Relaxed structures from a DFT study of these cases:
- trichloro(cyclopentadienyl)hafnium adsorbed on a full inhibitor layer of acetylacetone (enol) (bound by Hacac → C5H7O2* + ½ H2; 2.5 per nm²) on bare Ru(0001)
- the reaction HfCpCl3 → C5H4Cl3Hf* + H* (by C-H scission; HfCpCl3 = trichloro(cyclopentadienyl)hafnium) at a full inhibitor layer of acetylacetone (enol) (bound by Hacac → C5H7O2* + ½ H2; 2.5 per nm²) on bare Ru(0001)
- the reaction [C5H6O2]H* + HfCpCl3 → [C5H6O2]Hf(C5H5)Cl2* + HCl (HfCpCl3 = trichloro(cyclopentadienyl)hafnium) at a full inhibitor layer of acetylacetone (enol) (bound by Hacac → C5H7O2* + ½ H2; 2.5 per nm²) on bare Ru(0001)
- the reaction HfCpCl3 → Hf(C5H5)Cl2* + Cl* (HfCpCl3 = trichloro(cyclopentadienyl)hafnium) at a full inhibitor layer of acetylacetone (enol) (bound by Hacac → C5H7O2* + ½ H2; 2.5 per nm²) on bare Ru(0001)
- trichloro(cyclopentadienyl)hafnium adsorbed on a full inhibitor layer of acetylacetone (enol) (bound by Hacac → C5H7O2* + ½ H2; 2.5 per nm²), less one molecule per cell, on bare Ru(0001)
- the reaction HfCpCl3 → Hf(C5H5)Cl2* + Cl* (HfCpCl3 = trichloro(cyclopentadienyl)hafnium) at a full inhibitor layer of acetylacetone (enol) (bound by Hacac → C5H7O2* + ½ H2; 2.5 per nm²), less one molecule per cell, on bare Ru(0001)

They can include metastable forms and reference structures, such as a clean host or a free molecule. Learned potentials proposed many of the starting structures, and made any amorphous part.

A slab (C20Cl3H26HfO6Ru100), relaxed in r2SCAN+rVV10 with the first 50 atoms held:
156
Lattice="13.485 0 0 -6.7425 11.6784 0 0 0 27.5" pbc="T T F"
Ru 0 1.557 6
Ru 2.697 1.557 6
Ru 5.394 1.557 6
Ru 8.091 1.557 6
Ru 10.788 1.557 6
Ru -1.349 3.893 6
Ru 1.348 3.893 6
Ru 4.045 3.893 6
Ru 6.742 3.893 6
Ru 9.439 3.893 6
Ru -2.697 6.229 6
Ru 0 6.229 6
Ru 2.697 6.229 6
Ru 5.394 6.229 6
Ru 8.091 6.229 6
Ru -4.046 8.564 6
Ru -1.349 8.564 6
Ru 1.348 8.564 6
Ru 4.045 8.564 6
Ru 6.742 8.564 6
Ru -5.394 10.9 6
Ru -2.697 10.9 6
Ru 0 10.9 6
Ru 2.697 10.9 6
Ru 5.394 10.9 6
Ru 1.348 0.779 8.126
Ru 4.045 0.779 8.126
Ru 6.742 0.779 8.126
Ru 9.439 0.779 8.126
Ru 12.136 0.779 8.126
Ru 0 3.114 8.126
Ru 2.697 3.114 8.126
Ru 5.394 3.114 8.126
Ru 8.091 3.114 8.126
Ru 10.788 3.114 8.126
Ru -1.349 5.45 8.126
Ru 1.348 5.45 8.126
Ru 4.045 5.45 8.126
Ru 6.742 5.45 8.126
Ru 9.439 5.45 8.126
Ru -2.697 7.786 8.126
Ru 0 7.786 8.126
Ru 2.697 7.786 8.126
Ru 5.394 7.786 8.126
Ru 8.091 7.786 8.126
Ru -4.046 10.121 8.126
Ru -1.349 10.121 8.126
Ru 1.348 10.121 8.126
Ru 4.045 10.121 8.126
Ru 6.742 10.121 8.126
Ru 2.704 1.553 10.24
Ru 10.793 1.558 10.246
Ru -1.349 3.896 10.237
Ru 1.358 3.887 10.245
Ru 9.436 3.892 10.245
Ru 8.083 6.234 10.244
Ru 1.352 8.572 10.243
Ru 4.037 8.556 10.246
Ru -5.396 10.9 10.239
Ru 2.698 10.916 10.239
Ru 5.389 10.902 10.248
Ru 0 1.545 10.259
Ru 5.394 1.545 10.294
Ru 8.091 1.554 10.257
Ru 4.042 3.897 10.265
Ru 6.742 3.895 10.251
Ru -2.709 6.227 10.25
Ru 0.008 6.224 10.251
Ru 2.711 6.216 10.25
Ru 5.394 6.226 10.257
Ru -4.054 8.554 10.253
Ru -1.352 8.568 10.266
Ru 6.733 8.562 10.252
Ru -2.698 10.908 10.283
Ru 0.002 10.911 10.263
Ru 1.319 0.805 12.286
Ru 6.773 0.77 12.343
Ru 12.168 0.775 12.279
Ru -0.003 3.076 12.278
Ru 2.668 3.092 12.272
Ru 5.411 3.124 12.326
Ru 10.824 3.115 12.27
Ru 8.105 3.152 12.269
Ru -1.337 5.432 12.27
Ru 1.304 5.401 12.348
Ru 6.736 5.438 12.281
Ru 9.441 5.402 12.348
Ru -2.679 7.746 12.294
Ru 0 7.788 12.263
Ru 2.66 7.769 12.301
Ru 5.366 7.788 12.281
Ru -4.063 10.107 12.287
Ru -1.349 10.105 12.33
Ru 1.41 10.106 12.312
Ru 4.081 10.095 12.263
Ru 6.698 10.137 12.294
Ru 4.018 0.78 12.371
Ru 9.511 0.809 12.386
Ru 4.067 5.458 12.393
Ru 8.007 7.813 12.424
O 2.116 7.436 14.341
C 2.152 6.09 14.406
C 9.503 6.853 14.444
O -2.887 7.605 14.389
C 8.066 8.916 14.423
O -4.257 9.701 14.45
C 1.741 10.132 14.436
C 1.729 11.559 14.411
O 7.306 0.593 14.514
C 0.933 5.367 14.507
C 9.62 5.44 14.526
C 8.218 7.508 14.557
H -3.505 9.023 14.55
H 6.683 10.586 14.593
C 9.7 0.596 14.66
Cl 3.014 1.05 14.663
Cl 5.665 3.067 14.745
C 3.456 5.501 14.738
H 2.719 9.744 14.714
H 0.061 5.951 14.798
Cl -1.393 9.929 14.754
H 3.844 11.662 14.775
H 11.483 3.178 14.854
H 0.978 4.364 14.921
H -2.896 5.099 14.878
H 0.931 9.612 14.925
H 7.95 2.209 15.043
H 3.476 4.441 14.958
H 8.779 4.908 14.954
H 7.4 6.945 14.979
H 3.38 7.791 14.966
C 9.807 1.889 15.148
C 6.935 9.635 15.094
H 6.043 9.017 15.152
Hf 5.393 0.638 15.27
O 8.754 2.67 15.37
C 4.394 6.293 15.406
O 4.277 7.602 15.453
C 11.096 2.464 15.598
H 6.326 5.377 15.6
H 11.854 1.689 15.705
H 7.266 9.909 16.105
C 5.529 5.78 16.225
H 10.954 3.002 16.538
H 5.921 6.596 16.83
H 5.2 4.965 16.872
H 7.735 0.079 17.345
C 6.69 0.345 17.415
C 6.163 1.657 17.427
H 6.738 2.569 17.371
C 4.407 0.19 17.519
C 4.751 1.562 17.488
H 4.057 2.39 17.478
H -1.063 10.045 17.476
C -1.136 11.12 17.481
H -3.336 11.463 17.538

A slab (C20Cl3H26HfO6Ru100), relaxed in r2SCAN+rVV10 with the first 50 atoms held:
156
Lattice="13.485 0 0 -6.7425 11.6784 0 0 0 27.5" pbc="T T F"
Ru 0 1.557 6
Ru 2.697 1.557 6
Ru 5.394 1.557 6
Ru 8.091 1.557 6
Ru 10.788 1.557 6
Ru -1.349 3.893 6
Ru 1.348 3.893 6
Ru 4.045 3.893 6
Ru 6.742 3.893 6
Ru 9.439 3.893 6
Ru -2.697 6.229 6
Ru 0 6.229 6
Ru 2.697 6.229 6
Ru 5.394 6.229 6
Ru 8.091 6.229 6
Ru -4.046 8.564 6
Ru -1.349 8.564 6
Ru 1.348 8.564 6
Ru 4.045 8.564 6
Ru 6.742 8.564 6
Ru -5.394 10.9 6
Ru -2.697 10.9 6
Ru 0 10.9 6
Ru 2.697 10.9 6
Ru 5.394 10.9 6
Ru 1.348 0.779 8.126
Ru 4.045 0.779 8.126
Ru 6.742 0.779 8.126
Ru 9.439 0.779 8.126
Ru 12.136 0.779 8.126
Ru 0 3.114 8.126
Ru 2.697 3.114 8.126
Ru 5.394 3.114 8.126
Ru 8.091 3.114 8.126
Ru 10.788 3.114 8.126
Ru -1.349 5.45 8.126
Ru 1.348 5.45 8.126
Ru 4.045 5.45 8.126
Ru 6.742 5.45 8.126
Ru 9.439 5.45 8.126
Ru -2.697 7.786 8.126
Ru 0 7.786 8.126
Ru 2.697 7.786 8.126
Ru 5.394 7.786 8.126
Ru 8.091 7.786 8.126
Ru -4.046 10.121 8.126
Ru -1.349 10.121 8.126
Ru 1.348 10.121 8.126
Ru 4.045 10.121 8.126
Ru 6.742 10.121 8.126
Ru 0.005 1.552 10.247
Ru 2.705 1.561 10.232
Ru 10.792 1.554 10.249
Ru -1.335 3.899 10.245
Ru 1.358 3.891 10.244
Ru -2.705 6.23 10.245
Ru 0.01 6.224 10.236
Ru 5.4 6.228 10.238
Ru 8.085 6.232 10.235
Ru 4.044 8.566 10.245
Ru 6.743 8.562 10.24
Ru -5.395 10.902 10.238
Ru 2.698 10.909 10.23
Ru 5.383 10.908 10.248
Ru 5.394 1.549 10.296
Ru 8.09 1.552 10.262
Ru 4.044 3.888 10.255
Ru 6.749 3.891 10.275
Ru 9.438 3.896 10.251
Ru 2.699 6.222 10.254
Ru -4.056 8.556 10.257
Ru -1.354 8.573 10.263
Ru 1.357 8.577 10.256
Ru -2.703 10.914 10.285
Ru 0.008 10.906 10.269
Ru 1.326 0.81 12.29
Ru 6.751 0.753 12.331
Ru 12.192 0.763 12.273
Ru 0.022 3.101 12.274
Ru 2.67 3.143 12.283
Ru 5.392 3.143 12.348
Ru 8.115 3.136 12.307
Ru 10.844 3.113 12.277
Ru -1.328 5.425 12.265
Ru 4.071 5.442 12.273
Ru 9.465 5.422 12.329
Ru 6.71 5.464 12.283
Ru -2.691 7.761 12.294
Ru 0.01 7.753 12.279
Ru 2.73 7.765 12.321
Ru 5.373 7.773 12.269
Ru -4.083 10.111 12.294
Ru -1.365 10.112 12.323
Ru 1.391 10.099 12.337
Ru 4.086 10.106 12.271
Ru 6.696 10.135 12.276
Ru 4.009 0.796 12.376
Ru 9.544 0.811 12.442
Ru 1.33 5.446 12.376
Ru 7.999 7.812 12.436
C 0.481 6.469 14.166
H 0.104 7.55 14.186
C 9.687 1.911 14.377
H 11.378 3.347 14.421
C 9.506 6.857 14.441
O 2.665 7.389 14.405
O -2.92 7.657 14.386
C 7.959 8.832 14.435
O 7.149 0.573 14.489
O 8.548 2.757 14.516
C 9.706 5.454 14.5
O -4.404 9.682 14.478
C 1.523 10.071 14.517
C 1.546 11.488 14.473
C 9.525 0.509 14.58
Cl 2.885 1.071 14.633
C 8.187 7.432 14.561
H -3.62 9.049 14.585
H 7.788 2.168 14.698
H -0.252 5.867 14.707
C 1.811 6.449 14.739
Cl -1.591 10.068 14.731
H 6.503 10.429 14.695
Cl 5.487 3.253 14.81
H -2.781 5.19 14.836
H 2.476 9.637 14.803
H 8.91 4.864 14.936
C 10.907 2.535 15.003
H 7.398 6.808 14.969
H 0.672 9.578 14.96
H 3.628 11.622 14.956
H 11.68 1.779 15.141
H 5.924 8.803 15.126
C 6.791 9.464 15.137
Hf 5.266 0.787 15.272
H 3.916 7.057 15.342
C 2.17 5.572 15.81
H 10.622 2.971 15.968
H 1.45 4.835 16.14
O 4.294 6.573 16.133
H 7.086 9.662 16.176
C 3.351 5.7 16.484
H 7.727 0.589 17.318
H -0.685 10.176 17.327
C 6.65 0.637 17.4
C -0.971 11.212 17.402
C 4.445 0.026 17.479
C 4.51 1.437 17.538
C 5.874 1.814 17.489
H 6.262 2.82 17.492
H 4.621 4.364 17.524
H -3.197 11.107 17.466
H 3.666 2.107 17.575
C 3.699 4.922 17.698
H 2.9 4.239 17.976
H 3.889 5.606 18.529

A slab (C15H21O6Ru100), relaxed in r2SCAN+rVV10 with the first 50 atoms held:
142
Lattice="13.485 0 0 -6.7425 11.6784 0 0 0 25" pbc="T T F"
Ru 0 1.557 6
Ru 2.697 1.557 6
Ru 5.394 1.557 6
Ru 8.091 1.557 6
Ru 10.788 1.557 6
Ru -1.349 3.893 6
Ru 1.348 3.893 6
Ru 4.045 3.893 6
Ru 6.742 3.893 6
Ru 9.439 3.893 6
Ru -2.697 6.229 6
Ru 0 6.229 6
Ru 2.697 6.229 6
Ru 5.394 6.229 6
Ru 8.091 6.229 6
Ru -4.046 8.564 6
Ru -1.349 8.564 6
Ru 1.348 8.564 6
Ru 4.045 8.564 6
Ru 6.742 8.564 6
Ru -5.394 10.9 6
Ru -2.697 10.9 6
Ru 0 10.9 6
Ru 2.697 10.9 6
Ru 5.394 10.9 6
Ru 1.348 0.779 8.126
Ru 4.045 0.779 8.126
Ru 6.742 0.779 8.126
Ru 9.439 0.779 8.126
Ru 12.136 0.779 8.126
Ru 0 3.114 8.126
Ru 2.697 3.114 8.126
Ru 5.394 3.114 8.126
Ru 8.091 3.114 8.126
Ru 10.788 3.114 8.126
Ru -1.349 5.45 8.126
Ru 1.348 5.45 8.126
Ru 4.045 5.45 8.126
Ru 6.742 5.45 8.126
Ru 9.439 5.45 8.126
Ru -2.697 7.786 8.126
Ru 0 7.786 8.126
Ru 2.697 7.786 8.126
Ru 5.394 7.786 8.126
Ru 8.091 7.786 8.126
Ru -4.046 10.121 8.126
Ru -1.349 10.121 8.126
Ru 1.348 10.121 8.126
Ru 4.045 10.121 8.126
Ru 6.742 10.121 8.126
Ru 5.391 1.561 10.25
Ru -1.345 3.893 10.247
Ru 1.354 3.897 10.241
Ru 4.044 3.896 10.243
Ru 2.707 6.22 10.245
Ru 5.397 6.225 10.239
Ru -1.354 8.568 10.247
Ru 1.352 8.572 10.247
Ru -2.705 10.905 10.249
Ru 0.012 10.913 10.242
Ru 2.714 10.904 10.226
Ru 0.003 1.555 10.254
Ru 2.693 1.554 10.251
Ru 8.099 1.551 10.261
Ru 10.787 1.552 10.252
Ru 6.749 3.895 10.25
Ru 9.44 3.898 10.256
Ru -2.71 6.229 10.25
Ru 0.008 6.218 10.258
Ru 8.09 6.242 10.263
Ru -4.053 8.56 10.258
Ru 4.044 8.558 10.274
Ru 6.743 8.567 10.279
Ru -5.399 10.899 10.251
Ru 5.383 10.904 10.259
Ru 1.336 0.805 12.293
Ru 4.015 0.812 12.281
Ru 6.69 0.781 12.295
Ru 12.168 0.772 12.292
Ru 0.016 3.083 12.287
Ru 2.704 3.068 12.282
Ru 5.373 3.094 12.267
Ru 8.089 3.11 12.32
Ru 10.839 3.105 12.278
Ru -1.333 5.434 12.271
Ru 6.747 5.424 12.28
Ru 9.477 5.425 12.35
Ru -2.655 7.781 12.295
Ru -0.012 7.788 12.252
Ru 2.673 7.806 12.303
Ru 5.376 7.772 12.329
Ru -1.354 10.139 12.261
Ru 1.306 10.101 12.315
Ru 4.07 10.13 12.291
Ru -4.033 10.154 12.313
Ru 6.696 10.156 12.306
Ru 4.088 5.375 12.434
Ru 1.3 5.455 12.362
Ru 8.067 7.828 12.425
Ru 9.495 0.802 12.462
O 6.767 0.654 14.399
C 4.806 5.81 14.432
C 2.314 6.235 14.446
O 2.565 7.548 14.401
O -2.754 7.721 14.409
C 0.774 10.066 14.444
C 1.036 11.469 14.442
C 9.394 1.722 14.458
O 8.297 2.626 14.505
H 6.868 5.081 14.531
C 3.458 5.344 14.52
C 9.796 5.535 14.512
C 0.983 5.75 14.54
C -3.843 6.954 14.462
O 5.044 7.211 14.525
C 8.21 9.01 14.472
O -4.118 9.797 14.479
C 9.121 0.324 14.561
H 7.493 2.006 14.581
H 11.025 3.163 14.61
H 4.103 7.594 14.596
C 8.352 7.601 14.577
H -3.36 9.113 14.555
H 6.795 10.658 14.595
H -0.258 9.81 14.699
H -2.692 5.237 14.831
H 0.23 6.487 14.814
H 3.286 4.346 14.91
H 1.513 9.407 14.889
H 0.84 4.767 14.978
H 9.001 4.961 14.981
H 7.532 7.049 15.015
H 3.138 11.353 14.983
C 10.602 2.295 15.136
H 5.637 3.959 15.102
C 5.905 5.016 15.07
C 7.067 9.726 15.12
H 11.391 1.545 15.199
H 6.196 9.082 15.196
H 10.328 2.636 16.142
H 6.085 5.376 16.091
H 7.39 10.035 16.121

A slab (C20Cl3H26HfO6Ru100), relaxed in r2SCAN+rVV10 with the first 50 atoms held:
156
Lattice="13.485 0 0 -6.7425 11.6784 0 0 0 27.5" pbc="T T F"
Ru 0 1.557 6
Ru 2.697 1.557 6
Ru 5.394 1.557 6
Ru 8.091 1.557 6
Ru 10.788 1.557 6
Ru -1.349 3.893 6
Ru 1.348 3.893 6
Ru 4.045 3.893 6
Ru 6.742 3.893 6
Ru 9.439 3.893 6
Ru -2.697 6.229 6
Ru 0 6.229 6
Ru 2.697 6.229 6
Ru 5.394 6.229 6
Ru 8.091 6.229 6
Ru -4.046 8.564 6
Ru -1.349 8.564 6
Ru 1.348 8.564 6
Ru 4.045 8.564 6
Ru 6.742 8.564 6
Ru -5.394 10.9 6
Ru -2.697 10.9 6
Ru 0 10.9 6
Ru 2.697 10.9 6
Ru 5.394 10.9 6
Ru 1.348 0.779 8.126
Ru 4.045 0.779 8.126
Ru 6.742 0.779 8.126
Ru 9.439 0.779 8.126
Ru 12.136 0.779 8.126
Ru 0 3.114 8.126
Ru 2.697 3.114 8.126
Ru 5.394 3.114 8.126
Ru 8.091 3.114 8.126
Ru 10.788 3.114 8.126
Ru -1.349 5.45 8.126
Ru 1.348 5.45 8.126
Ru 4.045 5.45 8.126
Ru 6.742 5.45 8.126
Ru 9.439 5.45 8.126
Ru -2.697 7.786 8.126
Ru 0 7.786 8.126
Ru 2.697 7.786 8.126
Ru 5.394 7.786 8.126
Ru 8.091 7.786 8.126
Ru -4.046 10.121 8.126
Ru -1.349 10.121 8.126
Ru 1.348 10.121 8.126
Ru 4.045 10.121 8.126
Ru 6.742 10.121 8.126
Ru 2.702 1.55 10.249
Ru 5.373 1.558 10.237
Ru 8.112 1.556 10.209
Ru 6.744 3.894 10.245
Ru -2.713 6.228 10.245
Ru 8.085 6.237 10.249
Ru -1.363 8.565 10.246
Ru 1.341 8.562 10.225
Ru -0.008 10.907 10.246
Ru 2.704 10.906 10.225
Ru -0.002 1.554 10.251
Ru 10.787 1.553 10.251
Ru -1.353 3.886 10.253
Ru 1.356 3.899 10.253
Ru 4.042 3.9 10.296
Ru 9.452 3.897 10.251
Ru 0.008 6.22 10.261
Ru 2.713 6.207 10.251
Ru 5.394 6.224 10.251
Ru -4.051 8.557 10.255
Ru 4.052 8.552 10.262
Ru 6.741 8.567 10.276
Ru -5.394 10.896 10.265
Ru -2.696 10.914 10.274
Ru 5.406 10.902 10.256
Ru 6.748 0.762 12.248
Ru -0.021 7.792 12.25
Ru 1.35 0.784 12.305
Ru 4.082 0.772 12.331
Ru 12.133 0.79 12.282
Ru -0.005 3.087 12.306
Ru 2.7 3.082 12.299
Ru 5.433 3.102 12.319
Ru 8.093 3.095 12.276
Ru 10.799 3.088 12.284
Ru -1.347 5.421 12.265
Ru 6.74 5.441 12.276
Ru 9.455 5.409 12.343
Ru -2.676 7.745 12.284
Ru 2.65 7.8 12.259
Ru 5.366 7.772 12.328
Ru -4.019 10.136 12.311
Ru 1.364 10.139 12.261
Ru 4.072 10.141 12.314
Ru 6.718 10.143 12.296
Ru 9.436 0.738 12.365
Ru 1.286 5.487 12.361
Ru 8.054 7.827 12.43
Ru -1.327 10.136 12.351
Ru 4.109 5.4 12.511
C 2.741 10.812 14.036
H 1.962 10.039 14.243
H 3.764 10.333 14.232
Cl 1.286 2.307 14.291
O 2.414 7.721 14.344
Cl 6.996 2.852 14.433
C 2.174 6.407 14.416
O -2.78 7.56 14.384
C 9.699 5.4 14.522
C 3.327 5.536 14.54
C 0.849 5.902 14.5
C -3.888 6.821 14.454
O 4.9 7.422 14.498
H 3.961 7.802 14.534
C 8.23 8.931 14.456
H -3.332 8.987 14.535
O -4.074 9.688 14.472
C 4.675 6.011 14.55
C 8.331 7.518 14.569
H 6.891 10.636 14.595
H 0.076 6.632 14.736
Cl -0.626 9.54 14.677
Hf 6.117 0.378 14.8
H -2.807 5.034 14.822
C 9.27 0.234 14.946
H 11.314 0.912 14.972
H 3.14 4.569 14.994
H 0.714 4.932 14.967
H 8.869 4.862 14.972
H 7.494 7 15.012
C 7.119 9.689 15.114
H 2.967 0.267 15.159
H 6.657 5.354 15.18
H 6.219 9.085 15.188
C 10.338 1.053 15.424
H 4.099 2.665 15.422
O 8.077 0.344 15.521
C 5.627 5.394 15.529
C 3.807 0.501 15.793
H 5.327 4.378 15.763
C 4.407 1.773 15.946
H 7.453 9.978 16.119
H -1.259 2.698 16.247
C 10.217 1.999 16.402
H 5.596 5.991 16.448
H 8.404 1.631 16.639
C -2.24 11.273 16.623
H -2.448 10.22 16.717
C 5.472 1.65 16.874
C 11.347 2.834 16.875
H 11.054 3.887 16.87
O 9.061 2.256 17.024
H 6.128 2.445 17.2
C 5.533 0.301 17.287
H 11.597 2.579 17.908
H -0.487 11.556 17.969

A slab (C20Cl3H26HfO6Ru100), relaxed in r2SCAN+rVV10 with the first 50 atoms held:
156
Lattice="13.485 0 0 -6.7425 11.6784 0 0 0 27.5" pbc="T T F"
Ru 0 1.557 6
Ru 2.697 1.557 6
Ru 5.394 1.557 6
Ru 8.091 1.557 6
Ru 10.788 1.557 6
Ru -1.349 3.893 6
Ru 1.348 3.893 6
Ru 4.045 3.893 6
Ru 6.742 3.893 6
Ru 9.439 3.893 6
Ru -2.697 6.229 6
Ru 0 6.229 6
Ru 2.697 6.229 6
Ru 5.394 6.229 6
Ru 8.091 6.229 6
Ru -4.046 8.564 6
Ru -1.349 8.564 6
Ru 1.348 8.564 6
Ru 4.045 8.564 6
Ru 6.742 8.564 6
Ru -5.394 10.9 6
Ru -2.697 10.9 6
Ru 0 10.9 6
Ru 2.697 10.9 6
Ru 5.394 10.9 6
Ru 1.348 0.779 8.126
Ru 4.045 0.779 8.126
Ru 6.742 0.779 8.126
Ru 9.439 0.779 8.126
Ru 12.136 0.779 8.126
Ru 0 3.114 8.126
Ru 2.697 3.114 8.126
Ru 5.394 3.114 8.126
Ru 8.091 3.114 8.126
Ru 10.788 3.114 8.126
Ru -1.349 5.45 8.126
Ru 1.348 5.45 8.126
Ru 4.045 5.45 8.126
Ru 6.742 5.45 8.126
Ru 9.439 5.45 8.126
Ru -2.697 7.786 8.126
Ru 0 7.786 8.126
Ru 2.697 7.786 8.126
Ru 5.394 7.786 8.126
Ru 8.091 7.786 8.126
Ru -4.046 10.121 8.126
Ru -1.349 10.121 8.126
Ru 1.348 10.121 8.126
Ru 4.045 10.121 8.126
Ru 6.742 10.121 8.126
Ru 2.697 1.551 10.249
Ru 5.386 1.562 10.225
Ru 8.106 1.552 10.231
Ru 1.353 3.9 10.247
Ru 2.707 6.209 10.244
Ru 5.398 6.227 10.248
Ru 1.344 8.566 10.227
Ru -0.001 10.907 10.239
Ru 2.704 10.906 10.232
Ru 5.413 10.901 10.25
Ru -0.001 1.555 10.253
Ru 10.784 1.553 10.256
Ru -1.353 3.885 10.257
Ru 4.044 3.899 10.266
Ru 6.742 3.888 10.256
Ru 9.439 3.898 10.264
Ru -2.712 6.227 10.251
Ru 0.008 6.218 10.262
Ru 8.088 6.237 10.26
Ru 4.057 8.549 10.258
Ru -4.049 8.558 10.255
Ru -1.358 8.569 10.251
Ru 6.746 8.567 10.275
Ru -5.394 10.894 10.261
Ru -2.696 10.909 10.267
Ru 1.346 0.787 12.3
Ru 4.084 0.793 12.301
Ru 6.718 0.798 12.283
Ru 12.132 0.791 12.283
Ru -0.01 3.086 12.31
Ru 2.708 3.079 12.288
Ru 5.401 3.088 12.284
Ru 8.087 3.076 12.328
Ru 10.807 3.095 12.287
Ru -1.344 5.424 12.269
Ru 6.743 5.421 12.284
Ru -2.663 7.763 12.284
Ru -0.014 7.787 12.253
Ru 2.661 7.792 12.259
Ru 5.383 7.772 12.319
Ru -4.018 10.14 12.306
Ru -1.312 10.136 12.326
Ru 1.369 10.147 12.273
Ru 4.088 10.129 12.307
Ru 6.725 10.144 12.294
Ru 9.445 0.725 12.36
Ru 9.47 5.42 12.351
Ru 1.294 5.483 12.36
Ru 8.069 7.833 12.438
Ru 4.082 5.399 12.462
C 2.831 10.705 14.046
H 2.035 9.945 14.233
H 3.853 10.156 14.162
Cl 1.332 2.275 14.29
C 4.753 5.973 14.446
C 2.26 6.362 14.437
O -2.733 7.661 14.384
O 2.499 7.676 14.357
H 6.819 5.306 14.534
C 3.414 5.488 14.542
C 9.789 5.488 14.521
C 0.931 5.869 14.52
C -3.827 6.906 14.461
O 4.976 7.377 14.494
H 4.032 7.75 14.549
C 8.259 8.989 14.47
H -3.301 9.064 14.537
O -4.054 9.758 14.47
C 8.381 7.579 14.584
H 6.915 10.683 14.626
Cl 7.902 2.754 14.738
Cl -0.591 9.687 14.665
H -2.706 5.144 14.818
H 0.171 6.608 14.77
Hf 6.498 0.546 14.873
H 11.551 0.605 15.019
H 3.244 4.513 14.982
H 0.787 4.894 14.974
H 8.98 4.945 14.996
H 7.56 7.052 15.046
H 3.351 0.217 15.104
H 4.254 2.719 15.132
C 5.871 5.238 15.095
C 7.141 9.731 15.134
C 2.753 11.668 15.108
H 5.644 4.182 15.169
H 6.244 9.121 15.191
C 10.626 0.713 15.574
C 4.14 0.596 15.738
O 8.343 0.095 15.753
C 4.623 1.927 15.766
H 6.068 5.643 16.097
H 7.466 10.001 16.147
H -0.829 2.146 16.447
C 10.614 1.559 16.648
C 5.638 2.007 16.75
C -1.888 11.538 16.709
H -2.016 10.489 16.925
H 8.818 1.21 17.002
H 6.214 2.883 17.007
H -1.94 3.423 16.986
C 11.788 2.359 17.068
C 5.783 0.726 17.328
O 9.532 1.758 17.401
H 6.49 0.453 18.098
H 12.025 2.167 18.117
